Relaxed structures from a DFT study of Zn on Ru's site at the basal ⟨a⟩ edge dislocation in Ru (P63/mmc)

They can include metastable forms and reference structures, such as a clean host or a free molecule. Learned potentials proposed many of the starting structures, and made any amorphous part.

The defect in the dipole's cell (Ru743Zn), relaxed in PBEsol with the first 501 atoms held:
744
Lattice="41.8698 0 0 0.0729 25.5336 2.3305 0 0 9.3219" pbc="T T T"
Ru 9.901 5.577 0.554
Ru 4.471 1.298 0.74
Ru 15.733 1.311 0.733
Ru 7.262 1.406 0.698
Ru 10.095 1.443 0.69
Ru 12.938 1.419 0.696
Ru 4.173 5.471 0.749
Ru 16.022 5.474 0.738
Ru 7.103 5.578 0.681
Ru 13.245 5.621 0.669
Ru 35.215 0.752 0.82
Ru 37.989 0.869 0.803
Ru 21.319 1.009 0.784
Ru 40.768 1.008 0.784
Ru 1.676 1.15 0.764
Ru 18.534 1.159 0.763
Ru 29.698 4.915 0.788
Ru 32.416 4.92 0.789
Ru 26.981 4.971 0.786
Ru 35.134 4.976 0.785
Ru 24.264 5.072 0.781
Ru 37.849 5.077 0.781
Ru 21.541 5.201 0.775
Ru 40.57 5.202 0.775
Ru 1.43 5.335 0.768
Ru 18.815 5.339 0.767
Ru 8.628 3.496 1.405
Ru 11.547 3.532 1.365
Ru 0.19 3.17 1.537
Ru 20.036 3.173 1.536
Ru 2.963 3.311 1.514
Ru 17.249 3.324 1.504
Ru 5.788 3.47 1.456
Ru 14.428 3.473 1.461
Ru 31.063 7.032 1.546
Ru 25.691 7.139 1.548
Ru 28.376 7.061 1.546
Ru 33.751 7.065 1.547
Ru 36.436 7.144 1.549
Ru 38.963 11.541 1.546
Ru 31.051 2.791 1.58
Ru 33.801 2.825 1.576
Ru 25.554 2.906 1.566
Ru 36.548 2.911 1.566
Ru 22.799 3.031 1.552
Ru 39.3 3.033 1.553
Ru 23.013 7.254 1.551
Ru 39.115 7.257 1.551
Ru 20.35 7.39 1.56
Ru 41.782 7.389 1.557
Ru 2.553 7.53 1.575
Ru 17.712 7.539 1.58
Ru 5.15 7.698 1.622
Ru 15.136 7.723 1.636
Ru 41.578 11.687 1.561
Ru 2.316 11.837 1.58
Ru 17.971 11.848 1.583
Ru 4.92 11.984 1.602
Ru 15.368 11.998 1.605
Ru 7.533 12.089 1.621
Ru 10.146 12.115 1.636
Ru 12.755 12.094 1.623
Ru 41.43 16 1.55
Ru 2.19 16.139 1.56
Ru 4.835 16.262 1.568
Ru 7.493 16.35 1.574
Ru 15.468 16.273 1.569
Ru 10.153 16.38 1.577
Ru 12.812 16.356 1.575
Ru 7.663 7.888 1.708
Ru 12.62 7.874 1.74
Ru 10.159 7.818 1.769
Ru 11.422 5.6 2.842
Ru 8.68 5.588 2.918
Ru 8.665 1.425 3.028
Ru 11.523 1.447 3.008
Ru 14.332 1.374 3.049
Ru 5.598 5.536 3.048
Ru 36.601 0.806 3.144
Ru 39.378 0.937 3.123
Ru 0.287 1.079 3.105
Ru 19.927 1.083 3.104
Ru 3.072 1.224 3.084
Ru 17.135 1.235 3.081
Ru 5.876 1.366 3.051
Ru 28.34 4.937 3.118
Ru 31.057 4.91 3.119
Ru 33.775 4.941 3.117
Ru 25.622 5.018 3.114
Ru 36.492 5.023 3.114
Ru 22.904 5.135 3.109
Ru 39.209 5.138 3.109
Ru 0.062 5.268 3.103
Ru 20.179 5.269 3.102
Ru 2.804 5.402 3.094
Ru 17.424 5.408 3.087
Ru 14.637 5.551 3.055
Ru 36.386 9.271 3.089
Ru 39.031 9.393 3.096
Ru 20.483 9.535 3.108
Ru 41.662 9.532 3.106
Ru 2.405 9.682 3.123
Ru 17.877 9.694 3.126
Ru 38.906 13.695 3.076
Ru 41.514 13.845 3.095
Ru 2.259 13.991 3.11
Ru 18.035 14.002 3.112
Ru 4.883 14.128 3.126
Ru 15.413 14.139 3.127
Ru 7.516 14.218 3.138
Ru 12.781 14.225 3.141
Ru 10.149 14.255 3.145
Ru 41.309 18.143 3.099
Ru 2.106 18.274 3.105
Ru 4.784 18.389 3.108
Ru 15.529 18.399 3.109
Ru 7.47 18.469 3.11
Ru 10.157 18.503 3.111
Ru 12.845 18.476 3.11
Ru 41.029 22.362 3.119
Ru 1.918 22.499 3.104
Ru 18.419 22.509 3.104
Ru 4.67 22.621 3.091
Ru 15.664 22.633 3.09
Ru 7.418 22.709 3.08
Ru 10.166 22.745 3.076
Ru 12.916 22.717 3.08
Ru 4.992 9.849 3.151
Ru 15.295 9.866 3.158
Ru 7.577 9.971 3.202
Ru 10.145 9.992 3.228
Ru 12.716 9.982 3.209
Ru 10.095 3.496 3.707
Ru 12.965 3.523 3.729
Ru 4.374 3.387 3.818
Ru 15.847 3.402 3.819
Ru 7.219 3.535 3.766
Ru 6.004 24.78 3.836
Ru 14.339 24.794 3.835
Ru 8.776 24.852 3.818
Ru 11.563 24.857 3.816
Ru 29.679 2.797 3.911
Ru 32.426 2.8 3.909
Ru 26.929 2.857 3.902
Ru 35.174 2.863 3.902
Ru 24.178 2.965 3.89
Ru 37.924 2.969 3.89
Ru 21.42 3.101 3.875
Ru 40.679 3.101 3.876
Ru 1.574 3.241 3.858
Ru 18.645 3.248 3.851
Ru 29.719 7.038 3.877
Ru 32.407 7.041 3.877
Ru 27.032 7.095 3.877
Ru 35.094 7.098 3.878
Ru 24.351 7.192 3.88
Ru 37.776 7.198 3.88
Ru 21.679 7.32 3.885
Ru 40.451 7.322 3.884
Ru 1.236 7.458 3.894
Ru 19.028 7.463 3.896
Ru 3.858 7.61 3.922
Ru 16.419 7.627 3.931
Ru 37.652 11.47 3.869
Ru 40.271 11.614 3.884
Ru 1.012 11.762 3.901
Ru 19.273 11.769 3.903
Ru 3.618 11.914 3.922
Ru 16.671 11.926 3.925
Ru 6.225 12.043 3.942
Ru 14.065 12.057 3.946
Ru 40.121 15.926 3.873
Ru 0.873 16.07 3.886
Ru 3.511 16.205 3.895
Ru 16.792 16.215 3.895
Ru 6.163 16.311 3.901
Ru 14.141 16.321 3.902
Ru 8.823 16.374 3.906
Ru 11.482 16.376 3.906
Ru 39.795 20.197 3.889
Ru 0.649 20.329 3.881
Ru 3.369 20.455 3.876
Ru 16.955 20.466 3.876
Ru 6.086 20.557 3.871
Ru 8.803 20.618 3.868
Ru 11.521 20.618 3.868
Ru 14.239 20.567 3.871
Ru 39.541 24.381 3.892
Ru 0.451 24.524 3.873
Ru 19.899 24.53 3.872
Ru 3.228 24.663 3.855
Ru 17.116 24.674 3.852
Ru 6.408 7.809 3.983
Ru 13.884 7.835 4.021
Ru 8.841 12.116 3.961
Ru 11.449 12.112 3.962
Ru 8.9 7.882 4.086
Ru 11.399 7.853 4.086
Ru 10.269 5.571 5.209
Ru 13.051 5.58 5.301
Ru 21.319 1.009 5.445
Ru 40.768 1.008 5.445
Ru 1.677 1.151 5.426
Ru 18.533 1.158 5.423
Ru 4.471 1.296 5.399
Ru 15.732 1.314 5.398
Ru 7.263 1.408 5.362
Ru 10.099 1.441 5.35
Ru 12.938 1.415 5.354
Ru 29.699 4.918 5.45
Ru 32.417 4.917 5.449
Ru 26.981 4.971 5.446
Ru 35.133 4.976 5.447
Ru 24.264 5.072 5.442
Ru 37.85 5.078 5.442
Ru 21.542 5.2 5.436
Ru 40.57 5.203 5.437
Ru 1.424 5.335 5.429
Ru 18.805 5.34 5.428
Ru 4.2 5.466 5.408
Ru 16.055 5.485 5.403
Ru 6.974 5.611 5.356
Ru 35.058 9.222 5.416
Ru 37.711 9.328 5.423
Ru 21.794 9.461 5.431
Ru 40.349 9.462 5.431
Ru 1.101 9.605 5.444
Ru 19.177 9.613 5.447
Ru 40.21 13.77 5.416
Ru 0.951 13.918 5.433
Ru 3.57 14.062 5.449
Ru 39.986 18.074 5.423
Ru 0.77 18.21 5.434
Ru 3.444 18.335 5.437
Ru 16.87 18.346 5.438
Ru 6.126 18.435 5.439
Ru 14.188 18.442 5.44
Ru 8.813 18.493 5.441
Ru 11.502 18.498 5.441
Ru 0.54 22.431 5.442
Ru 3.295 22.563 5.428
Ru 17.041 22.574 5.428
Ru 6.044 22.671 5.416
Ru 8.793 22.734 5.408
Ru 11.54 22.739 5.406
Ru 14.29 22.681 5.415
Ru 35.215 0.753 5.481
Ru 37.99 0.869 5.463
Ru 3.703 9.761 5.466
Ru 16.585 9.782 5.469
Ru 6.28 9.925 5.505
Ru 14.003 9.938 5.516
Ru 16.725 14.076 5.45
Ru 6.198 14.183 5.463
Ru 8.833 14.246 5.474
Ru 14.098 14.19 5.466
Ru 11.465 14.251 5.474
Ru 39.644 22.291 5.46
Ru 8.864 9.995 5.552
Ru 11.425 9.997 5.553
Ru 8.654 3.524 6.037
Ru 5.778 3.46 6.131
Ru 11.563 3.492 6.06
Ru 14.411 3.491 6.104
Ru 10.173 24.868 6.145
Ru 31.052 2.791 6.241
Ru 33.8 2.825 6.238
Ru 25.555 2.905 6.227
Ru 36.549 2.911 6.227
Ru 22.8 3.03 6.213
Ru 39.301 3.033 6.214
Ru 0.189 3.17 6.199
Ru 20.034 3.174 6.195
Ru 2.968 3.313 6.171
Ru 17.253 3.323 6.17
Ru 31.063 7.032 6.207
Ru 25.691 7.139 6.209
Ru 28.375 7.061 6.207
Ru 33.75 7.065 6.208
Ru 36.436 7.144 6.209
Ru 23.013 7.254 6.212
Ru 39.115 7.258 6.212
Ru 20.35 7.39 6.219
Ru 41.782 7.389 6.219
Ru 2.556 7.528 6.234
Ru 17.717 7.541 6.242
Ru 38.963 11.541 6.207
Ru 41.578 11.687 6.222
Ru 2.316 11.837 6.241
Ru 17.971 11.849 6.244
Ru 41.43 15.999 6.211
Ru 2.19 16.139 6.221
Ru 4.835 16.262 6.229
Ru 7.493 16.349 6.235
Ru 15.468 16.273 6.23
Ru 10.152 16.38 6.238
Ru 12.812 16.356 6.235
Ru 41.158 20.264 6.215
Ru 2.01 20.394 6.209
Ru 4.727 20.509 6.204
Ru 15.597 20.52 6.204
Ru 7.445 20.594 6.2
Ru 10.162 20.626 6.198
Ru 12.879 20.6 6.2
Ru 38.146 24.308 6.234
Ru 40.931 24.453 6.213
Ru 1.84 24.595 6.194
Ru 18.507 24.604 6.193
Ru 4.617 24.726 6.174
Ru 15.727 24.736 6.174
Ru 7.388 24.823 6.159
Ru 12.949 24.831 6.153
Ru 5.148 7.696 6.282
Ru 15.139 7.734 6.302
Ru 4.92 11.984 6.263
Ru 15.369 11.998 6.266
Ru 7.533 12.088 6.28
Ru 10.145 12.115 6.297
Ru 12.755 12.094 6.286
Ru 10.139 7.82 6.431
Ru 7.669 7.877 6.381
Ru 12.633 7.89 6.387
Ru 8.727 5.606 7.514
Ru 11.46 5.591 7.553
Ru 3.073 1.223 7.745
Ru 17.135 1.237 7.741
Ru 5.872 1.363 7.715
Ru 8.673 1.441 7.674
Ru 11.529 1.432 7.689
Ru 14.325 1.382 7.705
Ru 5.578 5.539 7.727
Ru 14.614 5.551 7.693
Ru 38.906 13.695 7.737
Ru 7.418 22.709 7.742
Ru 10.167 22.744 7.737
Ru 12.915 22.716 7.74
Ru 36.601 0.808 7.803
Ru 39.378 0.937 7.785
Ru 0.286 1.079 7.766
Ru 19.926 1.083 7.765
Ru 28.34 4.937 7.779
Ru 31.057 4.91 7.78
Ru 33.775 4.941 7.779
Ru 25.622 5.018 7.775
Ru 36.492 5.023 7.775
Ru 22.904 5.135 7.77
Ru 39.209 5.138 7.77
Ru 0.06 5.268 7.764
Ru 20.178 5.269 7.763
Ru 2.807 5.401 7.752
Ru 17.427 5.41 7.752
Ru 36.386 9.271 7.75
Ru 39.031 9.393 7.757
Ru 20.483 9.535 7.768
Ru 41.662 9.532 7.768
Ru 2.405 9.682 7.783
Ru 17.878 9.694 7.788
Ru 4.992 9.846 7.812
Ru 15.296 9.871 7.82
Ru 41.515 13.844 7.756
Ru 2.259 13.991 7.771
Ru 18.035 14.002 7.772
Ru 4.883 14.127 7.786
Ru 15.413 14.14 7.789
Ru 7.516 14.219 7.8
Ru 12.781 14.225 7.801
Ru 10.149 14.255 7.806
Ru 41.309 18.143 7.761
Ru 2.105 18.275 7.767
Ru 4.785 18.389 7.769
Ru 15.53 18.399 7.77
Ru 7.469 18.47 7.771
Ru 10.158 18.503 7.772
Ru 12.845 18.476 7.771
Ru 38.255 22.221 7.804
Ru 41.028 22.362 7.781
Ru 1.919 22.499 7.765
Ru 18.419 22.508 7.765
Ru 4.671 22.622 7.751
Ru 15.664 22.633 7.752
Ru 7.572 9.978 7.861
Ru 10.147 9.992 7.889
Ru 12.711 9.979 7.872
Ru 7.233 3.523 8.403
Ru 10.09 3.501 8.373
Ru 12.978 3.547 8.415
Ru 21.419 3.101 8.536
Ru 40.678 3.101 8.538
Ru 1.576 3.241 8.517
Ru 18.647 3.249 8.515
Ru 4.365 3.387 8.488
Ru 15.836 3.402 8.469
Ru 29.719 7.039 8.538
Ru 32.407 7.04 8.538
Ru 27.032 7.094 8.539
Ru 35.094 7.1 8.539
Ru 24.351 7.193 8.541
Ru 37.776 7.197 8.541
Ru 21.679 7.32 8.545
Ru 40.451 7.322 8.545
Ru 37.652 11.469 8.53
Ru 40.271 11.614 8.545
Ru 40.12 15.926 8.534
Ru 0.873 16.071 8.547
Ru 39.789 20.197 8.549
Ru 0.649 20.33 8.542
Ru 3.37 20.455 8.537
Ru 16.956 20.466 8.537
Ru 6.086 20.557 8.532
Ru 8.803 20.615 8.529
Ru 11.521 20.622 8.529
Ru 14.238 20.566 8.532
Ru 0.45 24.524 8.534
Ru 19.899 24.531 8.533
Ru 3.229 24.663 8.515
Ru 17.116 24.675 8.513
Ru 6.003 24.781 8.498
Ru 8.778 24.85 8.479
Ru 14.338 24.793 8.495
Ru 11.565 24.858 8.479
Ru 29.678 2.797 8.571
Ru 32.425 2.8 8.572
Ru 26.929 2.857 8.563
Ru 35.175 2.863 8.563
Ru 24.178 2.964 8.551
Ru 37.923 2.969 8.551
Ru 1.237 7.458 8.554
Ru 19.03 7.463 8.559
Ru 3.858 7.607 8.583
Ru 16.42 7.631 8.595
Ru 1.012 11.762 8.562
Ru 19.273 11.769 8.564
Ru 3.618 11.912 8.583
Ru 16.671 11.928 8.587
Ru 6.224 12.047 8.604
Ru 8.841 12.112 8.62
Ru 11.449 12.118 8.625
Ru 14.064 12.053 8.607
Ru 3.511 16.204 8.556
Ru 16.792 16.216 8.557
Ru 6.163 16.312 8.562
Ru 14.141 16.32 8.564
Ru 8.823 16.373 8.567
Ru 11.483 16.377 8.567
Ru 39.541 24.382 8.554
Ru 6.411 7.811 8.66
Ru 13.888 7.837 8.66
Ru 8.905 7.877 8.739
Ru 11.405 7.865 8.753
Ru 35.058 9.221 10.077
Ru 37.71 9.328 10.084
Ru 21.794 9.461 10.093
Ru 40.349 9.461 10.092
Ru 1.102 9.605 10.105
Ru 19.177 9.613 10.107
Ru 3.701 9.763 10.126
Ru 16.581 9.779 10.133
Ru 40.21 13.77 10.077
Ru 0.951 13.918 10.094
Ru 3.57 14.063 10.11
Ru 16.725 14.075 10.112
Ru 6.198 14.181 10.124
Ru 8.833 14.248 10.134
Ru 11.465 14.249 10.136
Ru 14.098 14.192 10.126
Ru 39.985 18.074 10.086
Ru 0.77 18.21 10.094
Ru 3.444 18.335 10.098
Ru 16.87 18.346 10.099
Ru 6.126 18.434 10.101
Ru 14.188 18.444 10.101
Ru 8.813 18.495 10.102
Ru 11.502 18.497 10.102
Ru 39.642 22.291 10.123
Ru 0.54 22.431 10.102
Ru 3.295 22.563 10.089
Ru 17.041 22.575 10.089
Ru 6.044 22.671 10.077
Ru 8.793 22.735 10.068
Ru 11.541 22.739 10.069
Ru 14.289 22.68 10.076
Ru 6.283 9.923 10.167
Ru 14.004 9.938 10.177
Ru 8.863 10.001 10.21
Ru 11.424 9.991 10.218
Ru 4.617 24.724 10.837
Ru 15.725 24.739 10.833
Ru 7.392 24.823 10.816
Ru 12.953 24.833 10.817
Ru 10.167 24.869 10.807
Ru 41.159 20.264 10.876
Ru 2.01 20.394 10.87
Ru 4.728 20.509 10.865
Ru 15.597 20.52 10.865
Ru 7.445 20.593 10.861
Ru 10.162 20.626 10.859
Ru 12.88 20.6 10.861
Ru 38.145 24.309 10.896
Ru 40.932 24.453 10.874
Ru 1.84 24.595 10.855
Ru 18.506 24.604 10.854
Ru 26.878 0.748 0.818
Ru 29.662 0.672 0.835
Ru 32.434 0.681 0.835
Ru 24.102 0.865 0.803
Ru 31.057 15.547 1.439
Ru 28.439 11.309 1.517
Ru 31.072 11.289 1.513
Ru 33.706 11.315 1.519
Ru 25.808 11.408 1.532
Ru 36.339 11.406 1.533
Ru 23.187 11.538 1.548
Ru 28.512 15.543 1.474
Ru 33.647 15.55 1.464
Ru 25.934 15.677 1.515
Ru 36.226 15.688 1.512
Ru 23.351 15.847 1.537
Ru 38.815 15.851 1.535
Ru 28.305 2.82 1.576
Ru 20.575 11.691 1.564
Ru 20.742 16.005 1.554
Ru 18.113 16.15 1.562
Zn 28.597 17.74 2.905
Ru 31.089 17.688 2.908
Ru 33.537 17.657 2.927
Ru 28.463 13.441 3.037
Ru 31.075 13.408 3.03
Ru 33.688 13.445 3.042
Ru 26.108 17.817 3.05
Ru 25.489 0.804 3.141
Ru 22.711 0.937 3.124
Ru 28.408 9.191 3.082
Ru 31.069 9.152 3.08
Ru 33.728 9.185 3.084
Ru 25.752 9.263 3.088
Ru 23.109 9.389 3.096
Ru 25.85 13.536 3.061
Ru 36.299 13.553 3.058
Ru 23.25 13.69 3.078
Ru 20.647 13.85 3.097
Ru 36.07 17.846 3.053
Ru 23.532 18 3.08
Ru 38.664 18.002 3.086
Ru 20.873 18.149 3.102
Ru 18.207 18.284 3.107
Ru 23.963 22.219 3.148
Ru 38.254 22.221 3.146
Ru 21.182 22.365 3.123
Ru 28.272 0.702 3.161
Ru 31.045 0.665 3.167
Ru 33.827 0.708 3.156
Ru 29.656 22.039 3.243
Ru 26.792 22.05 3.194
Ru 35.454 22.078 3.171
Ru 32.561 21.994 3.277
Ru 29.756 11.278 3.846
Ru 32.389 11.287 3.846
Ru 29.78 15.505 3.777
Ru 32.352 15.541 3.774
Ru 27.226 15.569 3.825
Ru 34.935 15.618 3.821
Ru 27.121 11.344 3.856
Ru 35.023 11.352 3.857
Ru 24.494 11.46 3.87
Ru 21.88 11.614 3.886
Ru 24.643 15.758 3.855
Ru 37.515 15.773 3.854
Ru 22.049 15.931 3.875
Ru 19.429 16.079 3.888
Ru 34.279 19.919 3.945
Ru 25.159 20.06 3.92
Ru 37.028 20.071 3.909
Ru 22.413 20.196 3.891
Ru 19.676 20.338 3.883
Ru 28.279 24.131 3.944
Ru 33.951 24.127 3.94
Ru 25.483 24.228 3.916
Ru 36.749 24.241 3.916
Ru 22.683 24.382 3.894
Ru 28.168 19.972 4.017
Ru 31.12 24.064 3.977
Ru 30.898 19.93 4.093
Ru 29.826 17.69 5.247
Ru 32.283 17.67 5.219
Ru 27.08 9.211 5.417
Ru 29.738 9.157 5.412
Ru 32.398 9.16 5.412
Ru 24.428 9.323 5.423
Ru 29.771 13.414 5.361
Ru 32.379 13.42 5.36
Ru 27.154 13.464 5.382
Ru 34.993 13.492 5.38
Ru 24.55 13.615 5.397
Ru 37.601 13.62 5.397
Ru 21.95 13.771 5.418
Ru 19.342 13.926 5.435
Ru 27.317 17.69 5.36
Ru 34.799 17.739 5.356
Ru 24.803 17.917 5.396
Ru 37.353 17.928 5.398
Ru 22.193 18.074 5.428
Ru 19.544 18.219 5.435
Ru 19.798 22.438 5.443
Ru 26.883 0.744 5.483
Ru 29.657 0.672 5.494
Ru 32.441 0.675 5.493
Ru 24.101 0.867 5.463
Ru 34.034 22.022 5.52
Ru 25.364 22.136 5.498
Ru 36.852 22.149 5.498
Ru 22.569 22.293 5.463
Ru 28.207 22.042 5.553
Ru 31.118 21.968 5.619
Ru 28.505 15.546 6.118
Ru 31.072 15.54 6.093
Ru 33.639 15.566 6.125
Ru 28.305 2.82 6.236
Ru 28.439 11.312 6.179
Ru 31.073 11.275 6.176
Ru 33.706 11.313 6.181
Ru 25.805 11.396 6.196
Ru 36.338 11.407 6.192
Ru 23.186 11.537 6.209
Ru 20.576 11.692 6.225
Ru 25.925 15.672 6.173
Ru 36.222 15.69 6.169
Ru 23.344 15.845 6.201
Ru 38.815 15.852 6.195
Ru 20.74 16.004 6.214
Ru 18.112 16.15 6.223
Ru 23.772 20.129 6.233
Ru 38.432 20.129 6.225
Ru 21.042 20.269 6.217
Ru 18.315 20.404 6.21
Ru 24.08 24.305 6.234
Ru 21.29 24.456 6.213
Ru 32.84 19.905 6.346
Ru 26.63 20.012 6.26
Ru 35.607 20.012 6.268
Ru 29.701 24.068 6.302
Ru 32.545 24.095 6.279
Ru 26.877 24.174 6.265
Ru 35.348 24.174 6.263
Ru 29.407 19.924 6.391
Ru 31.039 17.683 7.543
Ru 28.596 17.658 7.608
Ru 33.548 17.653 7.644
Ru 28.408 9.181 7.744
Ru 31.068 9.153 7.742
Ru 33.728 9.186 7.745
Ru 28.462 13.446 7.7
Ru 31.073 13.411 7.684
Ru 33.686 13.447 7.701
Ru 25.851 13.537 7.719
Ru 36.3 13.549 7.717
Ru 23.251 13.692 7.741
Ru 26.099 17.812 7.674
Ru 36.065 17.835 7.695
Ru 23.511 18.003 7.749
Ru 38.668 18.001 7.745
Ru 28.266 0.702 7.817
Ru 31.052 0.663 7.826
Ru 33.823 0.708 7.821
Ru 25.493 0.802 7.804
Ru 22.71 0.936 7.785
Ru 25.753 9.265 7.751
Ru 23.109 9.389 7.758
Ru 20.647 13.848 7.758
Ru 20.873 18.148 7.762
Ru 18.207 18.284 7.768
Ru 23.963 22.214 7.811
Ru 21.181 22.367 7.782
Ru 29.669 21.961 7.933
Ru 32.602 22.003 7.878
Ru 26.785 22.08 7.859
Ru 35.438 22.077 7.859
Ru 29.794 15.538 8.438
Ru 32.35 15.532 8.436
Ru 27.122 11.343 8.516
Ru 29.757 11.286 8.505
Ru 32.388 11.289 8.508
Ru 35.023 11.354 8.517
Ru 24.495 11.464 8.532
Ru 21.88 11.614 8.547
Ru 27.214 15.589 8.477
Ru 34.935 15.609 8.477
Ru 24.643 15.762 8.52
Ru 37.518 15.772 8.516
Ru 22.046 15.927 8.538
Ru 19.429 16.079 8.549
Ru 19.677 20.337 8.544
Ru 34.136 19.964 8.645
Ru 25.191 20.06 8.574
Ru 37.057 20.059 8.563
Ru 22.403 20.201 8.555
Ru 28.292 24.104 8.616
Ru 31.127 24.083 8.609
Ru 33.947 24.117 8.613
Ru 25.48 24.232 8.582
Ru 36.75 24.239 8.577
Ru 22.684 24.38 8.553
Ru 27.961 19.926 8.659
Ru 31.375 19.916 8.742
Ru 29.836 17.71 9.848
Ru 32.311 17.635 9.933
Ru 29.769 13.41 10.02
Ru 32.376 13.428 10.026
Ru 27.158 13.484 10.041
Ru 34.996 13.486 10.038
Ru 27.346 17.705 9.967
Ru 34.806 17.724 9.981
Ru 27.079 9.215 10.078
Ru 29.739 9.157 10.074
Ru 32.397 9.164 10.074
Ru 24.43 9.323 10.085
Ru 24.553 13.615 10.061
Ru 37.603 13.622 10.059
Ru 21.95 13.772 10.08
Ru 19.342 13.926 10.096
Ru 24.81 17.914 10.07
Ru 37.361 17.926 10.062
Ru 22.198 18.077 10.088
Ru 19.544 18.218 10.097
Ru 36.861 22.149 10.145
Ru 22.568 22.291 10.125
Ru 19.799 22.438 10.104
Ru 28.223 21.99 10.221
Ru 31.129 22.017 10.231
Ru 33.993 22.011 10.232
Ru 25.372 22.141 10.165
Ru 26.548 19.97 10.938
Ru 35.675 19.989 10.907
Ru 23.794 20.133 10.889
Ru 38.414 20.131 10.887
Ru 21.038 20.269 10.88
Ru 18.316 20.403 10.871
Ru 29.696 24.102 10.939
Ru 26.886 24.157 10.927
Ru 35.349 24.172 10.919
Ru 24.081 24.306 10.896
Ru 21.29 24.456 10.874
Ru 29.789 19.965 11.037
Ru 32.536 24.081 10.96
Ru 32.492 19.93 11.091
